Relaxed structures from a DFT study of the reaction C3H8(g) → CH(CH3)2* + H* (dissociative adsorption; CH(CH3)2 goes to the Si atom and H to the C atom) at an atom of a step's edge and the lower terrace's nearest (bare C and bare Si) on otherwise H-covered 4H-SiC(0001) with bilayer steps

They can include metastable forms and reference structures, such as a clean host or a free molecule. Learned potentials proposed many of the starting structures, and made any amorphous part.

A slab (C83H70Si80), relaxed in r2SCAN+rVV10 with the first 96 atoms held:
233
Lattice="12.2996 0 0 0 21.3035 0 0 0 22.5" pbc="T T F"
H 0 1.775 6
H 3.075 1.775 6
H 6.15 1.775 6
H 9.225 1.775 6
H 1.537 4.438 6
H 4.612 4.438 6
H 7.687 4.438 6
H 10.762 4.438 6
H 0 7.101 6
H 3.075 7.101 6
H 6.15 7.101 6
H 9.225 7.101 6
H 1.537 9.764 6
H 4.612 9.764 6
H 7.687 9.764 6
H 10.762 9.764 6
H 0 12.427 6
H 3.075 12.427 6
H 6.15 12.427 6
H 9.225 12.427 6
H 1.537 15.09 6
H 4.612 15.09 6
H 7.687 15.09 6
H 10.762 15.09 6
H 0 17.753 6
H 3.075 17.753 6
H 6.15 17.753 6
H 9.225 17.753 6
H 1.537 20.416 6
H 4.612 20.416 6
H 7.687 20.416 6
H 10.762 20.416 6
C 0 1.775 7.08
C 3.075 1.775 7.08
C 6.15 1.775 7.08
C 9.225 1.775 7.08
C 1.537 4.438 7.08
C 4.612 4.438 7.08
C 7.687 4.438 7.08
C 10.762 4.438 7.08
C 0 7.101 7.08
C 3.075 7.101 7.08
C 6.15 7.101 7.08
C 9.225 7.101 7.08
C 1.537 9.764 7.08
C 4.612 9.764 7.08
C 7.687 9.764 7.08
C 10.762 9.764 7.08
C 0 12.427 7.08
C 3.075 12.427 7.08
C 6.15 12.427 7.08
C 9.225 12.427 7.08
C 1.537 15.09 7.08
C 4.612 15.09 7.08
C 7.687 15.09 7.08
C 10.762 15.09 7.08
C 0 17.753 7.08
C 3.075 17.753 7.08
C 6.15 17.753 7.08
C 9.225 17.753 7.08
C 1.537 20.416 7.08
C 4.612 20.416 7.08
C 7.687 20.416 7.08
C 10.762 20.416 7.08
Si 0 0 7.707
Si 3.075 0 7.707
Si 6.15 0 7.707
Si 9.225 0 7.707
Si 1.537 2.663 7.707
Si 4.612 2.663 7.707
Si 7.687 2.663 7.707
Si 10.762 2.663 7.707
Si 0 5.326 7.707
Si 3.075 5.326 7.707
Si 6.15 5.326 7.707
Si 9.225 5.326 7.707
Si 1.537 7.989 7.707
Si 4.612 7.989 7.707
Si 7.687 7.989 7.707
Si 10.762 7.989 7.707
Si 0 10.652 7.707
Si 3.075 10.652 7.707
Si 6.15 10.652 7.707
Si 9.225 10.652 7.707
Si 1.537 13.315 7.707
Si 4.612 13.315 7.707
Si 7.687 13.315 7.707
Si 10.762 13.315 7.707
Si 0 15.978 7.707
Si 3.075 15.978 7.707
Si 6.15 15.978 7.707
Si 9.225 15.978 7.707
Si 1.537 18.641 7.707
Si 4.612 18.641 7.707
Si 7.687 18.641 7.707
Si 10.762 18.641 7.707
C 0 0.007 9.546
C 3.075 0.007 9.546
C 6.15 0.007 9.546
C 9.224 0.006 9.546
C 1.537 2.652 9.578
C 4.612 2.652 9.578
C 7.687 2.652 9.578
C 10.762 2.651 9.578
C -0.001 5.299 9.6
C 3.073 5.302 9.6
C 6.149 5.302 9.599
C 9.224 5.299 9.6
C 1.536 7.97 9.598
C 4.611 7.975 9.583
C 7.686 7.972 9.599
C 10.761 7.97 9.601
C 3.07 10.629 9.616
C 6.15 10.645 9.599
C 9.225 10.647 9.605
C 12.297 10.644 9.604
C 1.543 13.32 9.635
C 4.621 13.322 9.631
C 7.689 13.323 9.589
C 10.767 13.323 9.593
C 0.001 15.993 9.597
C 3.076 15.996 9.602
C 6.15 15.993 9.598
C 9.225 15.994 9.601
C 1.537 18.677 9.649
C 4.613 18.677 9.649
C 7.688 18.676 9.649
C 10.762 18.676 9.649
Si 3.089 12.398 9.982
Si 0 1.761 10.173
Si 3.075 1.762 10.173
Si 6.149 1.762 10.173
Si 9.224 1.761 10.173
Si 1.539 4.407 10.233
Si 4.612 4.409 10.232
Si 7.684 4.407 10.232
Si 10.761 4.405 10.231
Si -0.001 7.068 10.237
Si 3.084 7.077 10.243
Si 6.141 7.076 10.242
Si 9.219 7.069 10.237
Si 7.683 9.742 10.249
Si 10.754 9.739 10.248
Si 6.178 12.4 10.228
Si 9.224 12.424 10.203
Si 12.279 12.409 10.216
Si 1.536 15.125 10.224
Si 4.615 15.123 10.226
Si 7.689 15.096 10.214
Si 10.761 15.1 10.214
Si -0.001 17.777 10.244
Si 3.075 17.783 10.245
Si 6.151 17.776 10.244
Si 9.225 17.774 10.245
Si 1.52 9.728 10.254
Si 4.63 9.741 10.314
Si 1.537 20.504 10.261
Si 4.612 20.504 10.261
Si 7.687 20.502 10.261
Si 10.762 20.502 10.261
H 6.198 12.468 11.706
H 9.228 12.476 11.694
H 12.279 12.461 11.704
H 1.512 15.125 11.71
H 4.626 15.123 11.712
H 7.682 15.089 11.704
H 10.77 15.091 11.705
H 0.002 17.726 11.735
H 3.075 17.729 11.736
H 6.149 17.728 11.735
H 9.225 17.733 11.737
C 3.074 1.594 12.048
C 6.148 1.594 12.048
C 9.224 1.592 12.048
C 12.298 1.592 12.048
C 1.535 4.301 12.118
C 4.61 4.305 12.117
C 7.685 4.301 12.118
C 10.76 4.299 12.117
C 3.066 7.011 12.124
C 6.15 7.012 12.123
C 9.221 6.999 12.12
C 12.296 6.997 12.121
C 1.528 9.644 12.109
C 7.68 9.65 12.115
C 10.756 9.639 12.12
C 4.601 9.679 12.104
Si 10.761 0.528 12.35
H 3.123 12.623 12.349
Si 1.537 0.53 12.35
Si 4.611 0.531 12.35
Si 7.685 0.529 12.35
H 1.512 10.665 12.512
H 7.689 10.668 12.53
H 10.755 10.653 12.543
Si -0.001 3.374 12.72
Si 3.075 3.378 12.719
Si 6.146 3.378 12.719
Si 9.221 3.374 12.72
Si 1.543 6.103 12.735
Si 4.609 6.114 12.732
Si 7.674 6.104 12.734
Si 10.757 6.095 12.734
Si 0.001 8.775 12.749
Si 3.123 8.84 12.734
Si 6.087 8.841 12.737
Si 9.207 8.777 12.749
H 2.952 14.181 13.165
C 3.133 13.122 13.359
H 5.277 13.471 13.468
H 1.034 12.643 13.733
H 1.537 21.204 13.698
H 4.611 21.205 13.698
H 7.685 21.205 13.698
H 10.761 21.203 13.698
H 4.769 11.848 13.954
C 4.499 12.907 13.982
H 3.073 3.354 14.209
H 6.147 3.354 14.209
H 9.224 3.353 14.209
H 12.296 3.353 14.21
H 1.527 6.096 14.226
H 4.609 6.099 14.223
H 7.689 6.097 14.225
H 10.759 6.099 14.225
H 0 8.784 14.239
H 3.061 8.793 14.227
H 6.138 8.789 14.229
H 9.22 8.78 14.239
C 2.012 12.548 14.21
H 2.19 11.495 14.44
H 4.48 13.233 15.025
H 1.969 13.085 15.161

A slab (C83H70Si80), relaxed in r2SCAN+rVV10 with the first 96 atoms held:
233
Lattice="12.2996 0 0 0 21.3035 0 0 0 22.5" pbc="T T F"
H 0 1.775 6
H 3.075 1.775 6
H 6.15 1.775 6
H 9.225 1.775 6
H 1.537 4.438 6
H 4.612 4.438 6
H 7.687 4.438 6
H 10.762 4.438 6
H 0 7.101 6
H 3.075 7.101 6
H 6.15 7.101 6
H 9.225 7.101 6
H 1.537 9.764 6
H 4.612 9.764 6
H 7.687 9.764 6
H 10.762 9.764 6
H 0 12.427 6
H 3.075 12.427 6
H 6.15 12.427 6
H 9.225 12.427 6
H 1.537 15.09 6
H 4.612 15.09 6
H 7.687 15.09 6
H 10.762 15.09 6
H 0 17.753 6
H 3.075 17.753 6
H 6.15 17.753 6
H 9.225 17.753 6
H 1.537 20.416 6
H 4.612 20.416 6
H 7.687 20.416 6
H 10.762 20.416 6
C 0 1.775 7.08
C 3.075 1.775 7.08
C 6.15 1.775 7.08
C 9.225 1.775 7.08
C 1.537 4.438 7.08
C 4.612 4.438 7.08
C 7.687 4.438 7.08
C 10.762 4.438 7.08
C 0 7.101 7.08
C 3.075 7.101 7.08
C 6.15 7.101 7.08
C 9.225 7.101 7.08
C 1.537 9.764 7.08
C 4.612 9.764 7.08
C 7.687 9.764 7.08
C 10.762 9.764 7.08
C 0 12.427 7.08
C 3.075 12.427 7.08
C 6.15 12.427 7.08
C 9.225 12.427 7.08
C 1.537 15.09 7.08
C 4.612 15.09 7.08
C 7.687 15.09 7.08
C 10.762 15.09 7.08
C 0 17.753 7.08
C 3.075 17.753 7.08
C 6.15 17.753 7.08
C 9.225 17.753 7.08
C 1.537 20.416 7.08
C 4.612 20.416 7.08
C 7.687 20.416 7.08
C 10.762 20.416 7.08
Si 0 0 7.707
Si 3.075 0 7.707
Si 6.15 0 7.707
Si 9.225 0 7.707
Si 1.537 2.663 7.707
Si 4.612 2.663 7.707
Si 7.687 2.663 7.707
Si 10.762 2.663 7.707
Si 0 5.326 7.707
Si 3.075 5.326 7.707
Si 6.15 5.326 7.707
Si 9.225 5.326 7.707
Si 1.537 7.989 7.707
Si 4.612 7.989 7.707
Si 7.687 7.989 7.707
Si 10.762 7.989 7.707
Si 0 10.652 7.707
Si 3.075 10.652 7.707
Si 6.15 10.652 7.707
Si 9.225 10.652 7.707
Si 1.537 13.315 7.707
Si 4.612 13.315 7.707
Si 7.687 13.315 7.707
Si 10.762 13.315 7.707
Si 0 15.978 7.707
Si 3.075 15.978 7.707
Si 6.15 15.978 7.707
Si 9.225 15.978 7.707
Si 1.537 18.641 7.707
Si 4.612 18.641 7.707
Si 7.687 18.641 7.707
Si 10.762 18.641 7.707
C 0 0.007 9.546
C 3.075 0.007 9.546
C 6.15 0.007 9.546
C 9.224 0.006 9.546
C 1.537 2.652 9.578
C 4.612 2.652 9.578
C 7.687 2.652 9.578
C 10.761 2.651 9.578
C -0.001 5.299 9.6
C 3.073 5.303 9.6
C 6.149 5.301 9.599
C 9.224 5.299 9.6
C 1.536 7.971 9.599
C 4.611 7.974 9.582
C 7.686 7.972 9.599
C 10.761 7.97 9.6
C 3.069 10.627 9.616
C 6.15 10.647 9.6
C 9.224 10.647 9.605
C 12.296 10.645 9.606
C 1.543 13.32 9.633
C 4.621 13.322 9.629
C 7.689 13.323 9.59
C 10.768 13.322 9.595
C 0.002 15.992 9.598
C 3.077 15.997 9.599
C 6.149 15.991 9.601
C 9.226 15.994 9.601
C 1.537 18.677 9.649
C 4.613 18.678 9.649
C 7.687 18.676 9.649
C 10.763 18.676 9.649
Si 3.089 12.397 9.967
Si 0 1.761 10.173
Si 3.075 1.762 10.173
Si 6.149 1.762 10.173
Si 9.223 1.761 10.173
Si 1.539 4.407 10.233
Si 4.611 4.409 10.232
Si 7.684 4.407 10.232
Si 10.76 4.405 10.231
Si 3.084 7.077 10.244
Si 6.141 7.076 10.242
Si 9.219 7.069 10.236
Si 12.298 7.067 10.237
Si 7.683 9.742 10.249
Si 10.753 9.739 10.249
Si 6.177 12.402 10.23
Si 9.224 12.424 10.204
Si 12.281 12.41 10.22
Si 1.54 15.125 10.223
Si 4.612 15.122 10.228
Si 7.69 15.096 10.215
Si 10.762 15.1 10.215
Si 0 17.776 10.244
Si 3.076 17.782 10.244
Si 6.151 17.776 10.245
Si 9.225 17.774 10.245
Si 1.518 9.728 10.257
Si 4.63 9.741 10.313
Si 1.537 20.504 10.261
Si 4.612 20.504 10.261
Si 7.687 20.502 10.261
Si 10.762 20.502 10.261
H 6.191 12.485 11.709
H 9.228 12.475 11.694
H 12.292 12.467 11.71
H 1.534 15.12 11.706
H 4.606 15.109 11.716
H 7.685 15.089 11.705
H 10.77 15.092 11.705
H 0.002 17.726 11.735
H 3.075 17.727 11.736
H 6.148 17.73 11.736
H 9.225 17.732 11.737
C 3.074 1.594 12.048
C 6.148 1.594 12.048
C 9.223 1.592 12.048
C 12.298 1.592 12.048
C 1.534 4.301 12.118
C 4.61 4.306 12.117
C 7.685 4.301 12.118
C 10.759 4.299 12.117
C 3.065 7.012 12.125
C 6.149 7.012 12.122
C 9.22 6.998 12.12
C 12.295 6.996 12.12
C 1.526 9.645 12.113
C 7.68 9.65 12.115
C 10.755 9.637 12.12
C 4.6 9.678 12.102
Si 1.537 0.53 12.35
Si 4.611 0.531 12.35
Si 7.685 0.529 12.35
Si 10.761 0.528 12.35
H 3.096 12.983 12.448
H 1.508 10.666 12.516
H 7.689 10.668 12.53
H 10.754 10.652 12.543
Si -0.001 3.374 12.72
Si 3.075 3.378 12.719
Si 6.146 3.378 12.719
Si 9.22 3.374 12.72
Si 1.543 6.102 12.735
Si 4.608 6.114 12.732
Si 7.673 6.104 12.734
Si 10.757 6.094 12.734
Si 3.123 8.842 12.737
Si 6.087 8.841 12.737
Si 9.206 8.777 12.749
Si -0.001 8.772 12.751
H 5.027 11.96 13.645
C 3.087 12.906 13.562
H 1.537 21.204 13.698
H 4.611 21.205 13.698
H 7.685 21.205 13.698
H 10.761 21.203 13.698
H 2.576 11.962 13.775
H 5.075 13.73 13.823
H 1.275 14.096 13.8
H 2.775 15.025 13.9
C 4.515 12.825 14.07
H 3.073 3.354 14.209
H 6.147 3.354 14.209
H 9.224 3.353 14.21
H 12.296 3.353 14.21
H 1.526 6.096 14.226
H 4.609 6.099 14.223
H 7.688 6.097 14.225
H 10.758 6.098 14.225
H 3.065 8.795 14.229
H 6.136 8.79 14.229
H 9.218 8.779 14.239
H 12.295 8.779 14.24
C 2.307 14.07 14.15
H 4.515 12.719 15.158
H 2.289 13.987 15.24

A slab (C83H70Si80), relaxed in r2SCAN+rVV10 with the first 96 atoms held:
233
Lattice="12.2996 0 0 0 21.3035 0 0 0 22.5" pbc="T T F"
H 0 1.775 6
H 3.075 1.775 6
H 6.15 1.775 6
H 9.225 1.775 6
H 1.537 4.438 6
H 4.612 4.438 6
H 7.687 4.438 6
H 10.762 4.438 6
H 0 7.101 6
H 3.075 7.101 6
H 6.15 7.101 6
H 9.225 7.101 6
H 1.537 9.764 6
H 4.612 9.764 6
H 7.687 9.764 6
H 10.762 9.764 6
H 0 12.427 6
H 3.075 12.427 6
H 6.15 12.427 6
H 9.225 12.427 6
H 1.537 15.09 6
H 4.612 15.09 6
H 7.687 15.09 6
H 10.762 15.09 6
H 0 17.753 6
H 3.075 17.753 6
H 6.15 17.753 6
H 9.225 17.753 6
H 1.537 20.416 6
H 4.612 20.416 6
H 7.687 20.416 6
H 10.762 20.416 6
C 0 1.775 7.08
C 3.075 1.775 7.08
C 6.15 1.775 7.08
C 9.225 1.775 7.08
C 1.537 4.438 7.08
C 4.612 4.438 7.08
C 7.687 4.438 7.08
C 10.762 4.438 7.08
C 0 7.101 7.08
C 3.075 7.101 7.08
C 6.15 7.101 7.08
C 9.225 7.101 7.08
C 1.537 9.764 7.08
C 4.612 9.764 7.08
C 7.687 9.764 7.08
C 10.762 9.764 7.08
C 0 12.427 7.08
C 3.075 12.427 7.08
C 6.15 12.427 7.08
C 9.225 12.427 7.08
C 1.537 15.09 7.08
C 4.612 15.09 7.08
C 7.687 15.09 7.08
C 10.762 15.09 7.08
C 0 17.753 7.08
C 3.075 17.753 7.08
C 6.15 17.753 7.08
C 9.225 17.753 7.08
C 1.537 20.416 7.08
C 4.612 20.416 7.08
C 7.687 20.416 7.08
C 10.762 20.416 7.08
Si 0 0 7.707
Si 3.075 0 7.707
Si 6.15 0 7.707
Si 9.225 0 7.707
Si 1.537 2.663 7.707
Si 4.612 2.663 7.707
Si 7.687 2.663 7.707
Si 10.762 2.663 7.707
Si 0 5.326 7.707
Si 3.075 5.326 7.707
Si 6.15 5.326 7.707
Si 9.225 5.326 7.707
Si 1.537 7.989 7.707
Si 4.612 7.989 7.707
Si 7.687 7.989 7.707
Si 10.762 7.989 7.707
Si 0 10.652 7.707
Si 3.075 10.652 7.707
Si 6.15 10.652 7.707
Si 9.225 10.652 7.707
Si 1.537 13.315 7.707
Si 4.612 13.315 7.707
Si 7.687 13.315 7.707
Si 10.762 13.315 7.707
Si 0 15.978 7.707
Si 3.075 15.978 7.707
Si 6.15 15.978 7.707
Si 9.225 15.978 7.707
Si 1.537 18.641 7.707
Si 4.612 18.641 7.707
Si 7.687 18.641 7.707
Si 10.762 18.641 7.707
C 0 0.007 9.546
C 3.075 0.007 9.546
C 6.15 0.007 9.546
C 9.225 0.006 9.546
C 1.537 2.652 9.578
C 4.612 2.652 9.578
C 7.687 2.652 9.578
C 10.762 2.651 9.578
C -0.001 5.3 9.6
C 3.073 5.302 9.599
C 6.149 5.301 9.599
C 9.224 5.3 9.6
C 1.536 7.972 9.6
C 4.612 7.974 9.582
C 7.686 7.972 9.599
C 10.761 7.97 9.601
C 3.07 10.627 9.614
C 6.149 10.647 9.602
C 9.224 10.647 9.605
C 12.297 10.645 9.607
C 1.543 13.319 9.631
C 4.622 13.323 9.63
C 7.687 13.323 9.592
C 10.768 13.322 9.595
C 0.002 15.992 9.597
C 3.076 15.996 9.601
C 6.15 15.993 9.598
C 9.226 15.994 9.6
C 1.537 18.677 9.649
C 4.613 18.677 9.649
C 7.688 18.676 9.649
C 10.763 18.676 9.649
Si 3.09 12.397 9.962
Si 0 1.761 10.173
Si 3.075 1.762 10.173
Si 6.149 1.762 10.173
Si 9.224 1.761 10.173
Si 1.539 4.407 10.232
Si 4.612 4.409 10.231
Si 7.684 4.407 10.232
Si 10.761 4.406 10.231
Si -0.001 7.068 10.238
Si 3.084 7.075 10.241
Si 6.141 7.076 10.241
Si 9.219 7.07 10.237
Si 7.683 9.742 10.25
Si 10.754 9.739 10.249
Si 6.175 12.403 10.234
Si 9.224 12.424 10.204
Si 12.281 12.41 10.22
Si 1.538 15.123 10.224
Si 4.615 15.125 10.226
Si 7.689 15.098 10.214
Si 10.762 15.101 10.215
Si 0 17.776 10.244
Si 3.075 17.782 10.244
Si 6.151 17.776 10.244
Si 9.225 17.774 10.245
Si 1.52 9.73 10.259
Si 4.629 9.742 10.312
Si 1.537 20.504 10.261
Si 4.612 20.504 10.261
Si 7.687 20.502 10.261
Si 10.762 20.502 10.261
H 6.18 12.481 11.716
H 9.229 12.474 11.695
H 12.292 12.467 11.71
H 1.518 15.11 11.708
H 4.625 15.124 11.711
H 7.683 15.092 11.705
H 10.769 15.093 11.705
H 0.003 17.725 11.735
H 3.075 17.729 11.736
H 6.148 17.728 11.736
H 9.225 17.732 11.737
C 3.074 1.594 12.048
C 6.149 1.594 12.048
C 9.224 1.592 12.048
C 12.298 1.592 12.048
C 1.534 4.3 12.117
C 4.61 4.304 12.116
C 7.686 4.301 12.117
C 10.76 4.3 12.117
C 3.066 7.007 12.12
C 6.149 7.012 12.122
C 9.221 6.999 12.12
C 12.296 6.999 12.121
C 1.53 9.648 12.117
C 7.68 9.65 12.116
C 10.756 9.639 12.12
C 4.598 9.672 12.102
Si 7.686 0.529 12.35
Si 10.761 0.528 12.35
Si 1.537 0.53 12.35
Si 4.611 0.53 12.35
H 1.532 10.667 12.532
H 7.688 10.668 12.531
H 10.753 10.654 12.542
H 2.911 13.089 12.602
Si -0.001 3.374 12.72
Si 3.075 3.377 12.719
Si 6.146 3.377 12.719
Si 9.221 3.374 12.72
Si 1.543 6.101 12.734
Si 4.609 6.112 12.73
Si 7.674 6.104 12.734
Si 10.758 6.096 12.735
Si 3.12 8.83 12.734
Si 6.088 8.841 12.738
Si 9.207 8.777 12.75
Si 0.001 8.777 12.753
H 4.439 13.404 13.403
H 3.021 15.456 13.489
C 3.367 13.303 13.592
H 1.537 21.204 13.698
H 4.611 21.204 13.697
H 7.686 21.204 13.698
H 10.761 21.203 13.698
H 3.582 11.217 14.123
C 2.804 14.607 14.139
H 3.073 3.354 14.208
H 6.147 3.354 14.208
H 9.224 3.353 14.21
H 12.296 3.353 14.21
H 1.53 6.096 14.225
H 4.607 6.099 14.222
H 7.688 6.098 14.225
H 10.759 6.099 14.225
H 3.066 8.77 14.225
H 6.136 8.789 14.23
H 9.219 8.78 14.239
H 12.296 8.783 14.242
H 1.72 14.547 14.263
C 3.124 12.125 14.518
H 2.055 11.947 14.67
H 3.238 14.817 15.119
H 3.565 12.319 15.499

A slab (C83H70Si80), relaxed in r2SCAN+rVV10 with the first 96 atoms held:
233
Lattice="12.2996 0 0 0 21.3035 0 0 0 22.5" pbc="T T F"
H 0 1.775 6
H 3.075 1.775 6
H 6.15 1.775 6
H 9.225 1.775 6
H 1.537 4.438 6
H 4.612 4.438 6
H 7.687 4.438 6
H 10.762 4.438 6
H 0 7.101 6
H 3.075 7.101 6
H 6.15 7.101 6
H 9.225 7.101 6
H 1.537 9.764 6
H 4.612 9.764 6
H 7.687 9.764 6
H 10.762 9.764 6
H 0 12.427 6
H 3.075 12.427 6
H 6.15 12.427 6
H 9.225 12.427 6
H 1.537 15.09 6
H 4.612 15.09 6
H 7.687 15.09 6
H 10.762 15.09 6
H 0 17.753 6
H 3.075 17.753 6
H 6.15 17.753 6
H 9.225 17.753 6
H 1.537 20.416 6
H 4.612 20.416 6
H 7.687 20.416 6
H 10.762 20.416 6
C 0 1.775 7.08
C 3.075 1.775 7.08
C 6.15 1.775 7.08
C 9.225 1.775 7.08
C 1.537 4.438 7.08
C 4.612 4.438 7.08
C 7.687 4.438 7.08
C 10.762 4.438 7.08
C 0 7.101 7.08
C 3.075 7.101 7.08
C 6.15 7.101 7.08
C 9.225 7.101 7.08
C 1.537 9.764 7.08
C 4.612 9.764 7.08
C 7.687 9.764 7.08
C 10.762 9.764 7.08
C 0 12.427 7.08
C 3.075 12.427 7.08
C 6.15 12.427 7.08
C 9.225 12.427 7.08
C 1.537 15.09 7.08
C 4.612 15.09 7.08
C 7.687 15.09 7.08
C 10.762 15.09 7.08
C 0 17.753 7.08
C 3.075 17.753 7.08
C 6.15 17.753 7.08
C 9.225 17.753 7.08
C 1.537 20.416 7.08
C 4.612 20.416 7.08
C 7.687 20.416 7.08
C 10.762 20.416 7.08
Si 0 0 7.707
Si 3.075 0 7.707
Si 6.15 0 7.707
Si 9.225 0 7.707
Si 1.537 2.663 7.707
Si 4.612 2.663 7.707
Si 7.687 2.663 7.707
Si 10.762 2.663 7.707
Si 0 5.326 7.707
Si 3.075 5.326 7.707
Si 6.15 5.326 7.707
Si 9.225 5.326 7.707
Si 1.537 7.989 7.707
Si 4.612 7.989 7.707
Si 7.687 7.989 7.707
Si 10.762 7.989 7.707
Si 0 10.652 7.707
Si 3.075 10.652 7.707
Si 6.15 10.652 7.707
Si 9.225 10.652 7.707
Si 1.537 13.315 7.707
Si 4.612 13.315 7.707
Si 7.687 13.315 7.707
Si 10.762 13.315 7.707
Si 0 15.978 7.707
Si 3.075 15.978 7.707
Si 6.15 15.978 7.707
Si 9.225 15.978 7.707
Si 1.537 18.641 7.707
Si 4.612 18.641 7.707
Si 7.687 18.641 7.707
Si 10.762 18.641 7.707
C 0 0.007 9.546
C 3.075 0.008 9.546
C 6.15 0.008 9.546
C 9.225 0.007 9.546
C 1.537 2.651 9.579
C 4.612 2.652 9.579
C 7.687 2.651 9.579
C 10.762 2.651 9.578
C -0.001 5.298 9.601
C 3.074 5.3 9.603
C 6.15 5.3 9.603
C 9.224 5.299 9.601
C 1.536 7.968 9.602
C 4.613 7.964 9.596
C 7.687 7.971 9.604
C 10.762 7.97 9.603
C 0 10.645 9.608
C 3.071 10.631 9.599
C 6.151 10.647 9.606
C 9.224 10.646 9.608
C 1.538 13.32 9.606
C 4.62 13.322 9.601
C 7.689 13.321 9.595
C 10.764 13.321 9.595
C 0.001 15.994 9.6
C 3.076 15.994 9.601
C 6.15 15.994 9.601
C 9.225 15.995 9.6
C 1.538 18.677 9.65
C 4.613 18.677 9.65
C 7.687 18.677 9.65
C 10.762 18.677 9.65
Si 0 1.758 10.172
Si 3.075 1.759 10.172
Si 6.149 1.759 10.172
Si 9.224 1.758 10.172
Si 1.537 4.403 10.231
Si 4.612 4.404 10.232
Si 7.687 4.403 10.231
Si 10.762 4.402 10.23
Si -0.001 7.067 10.235
Si 3.075 7.07 10.238
Si 6.149 7.07 10.238
Si 9.224 7.068 10.235
Si 1.534 9.741 10.244
Si 7.686 9.746 10.245
Si 10.761 9.745 10.244
Si 4.613 9.755 10.236
Si 3.085 12.412 10.188
Si 6.156 12.426 10.216
Si 9.226 12.43 10.206
Si 12.297 12.426 10.212
Si 1.539 15.104 10.219
Si 4.612 15.102 10.219
Si 7.688 15.1 10.214
Si 10.763 15.101 10.214
Si 0 17.772 10.244
Si 3.075 17.772 10.245
Si 6.15 17.772 10.245
Si 9.225 17.772 10.245
Si 1.538 20.498 10.258
Si 4.612 20.498 10.258
Si 7.687 20.498 10.258
Si 10.762 20.498 10.258
H 6.158 12.454 11.706
H 9.227 12.465 11.698
H 12.291 12.46 11.704
H 1.535 15.105 11.709
H 4.61 15.096 11.71
H 7.688 15.093 11.705
H 10.764 15.092 11.705
H 0 17.735 11.736
H 3.075 17.735 11.737
H 6.15 17.736 11.737
H 9.225 17.736 11.736
C -0.001 1.589 12.048
C 3.075 1.591 12.048
C 6.149 1.591 12.048
C 9.224 1.59 12.048
C 1.535 4.296 12.118
C 4.611 4.301 12.119
C 7.687 4.297 12.118
C 10.761 4.296 12.118
C 3.067 6.996 12.128
C 6.153 6.997 12.128
C 9.224 6.996 12.122
C 12.297 6.996 12.122
C 4.606 9.528 12.063
C 1.528 9.646 12.116
C 7.689 9.646 12.12
C 10.759 9.64 12.12
Si 1.537 0.523 12.348
Si 4.612 0.523 12.348
Si 7.686 0.523 12.348
Si 10.762 0.521 12.347
H 1.525 10.665 12.527
H 7.696 10.662 12.54
H 10.761 10.655 12.542
Si 3.074 3.368 12.72
Si 6.149 3.368 12.72
Si 9.224 3.366 12.72
Si 12.298 3.366 12.72
Si 1.531 6.088 12.738
Si 4.61 6.095 12.739
Si 7.689 6.089 12.738
Si 10.76 6.089 12.735
Si 3.064 8.793 12.757
Si 6.151 8.793 12.758
Si 9.223 8.774 12.751
Si 12.296 8.775 12.751
H 2.32 12.856 12.993
H 1.538 21.205 13.699
H 4.612 21.206 13.699
H 7.686 21.205 13.699
H 10.762 21.204 13.699
H 4.66 13.105 13.812
C 2.502 13.011 14.066
H 3.073 3.354 14.21
H 6.149 3.354 14.21
H 9.224 3.352 14.21
H 12.298 3.352 14.21
H 1.528 6.093 14.23
H 4.61 6.099 14.23
H 7.693 6.094 14.229
H 10.76 6.096 14.226
H 0 8.777 14.241
H 3.072 8.798 14.247
H 6.138 8.799 14.248
H 9.223 8.775 14.241
H 4.048 11.494 14.183
H 2.41 14.09 14.225
C 3.917 12.559 14.397
H 0.433 12.567 14.579
H 1.536 11.196 14.768
C 1.443 12.28 14.881
H 4.141 12.712 15.456
H 1.548 12.5 15.946
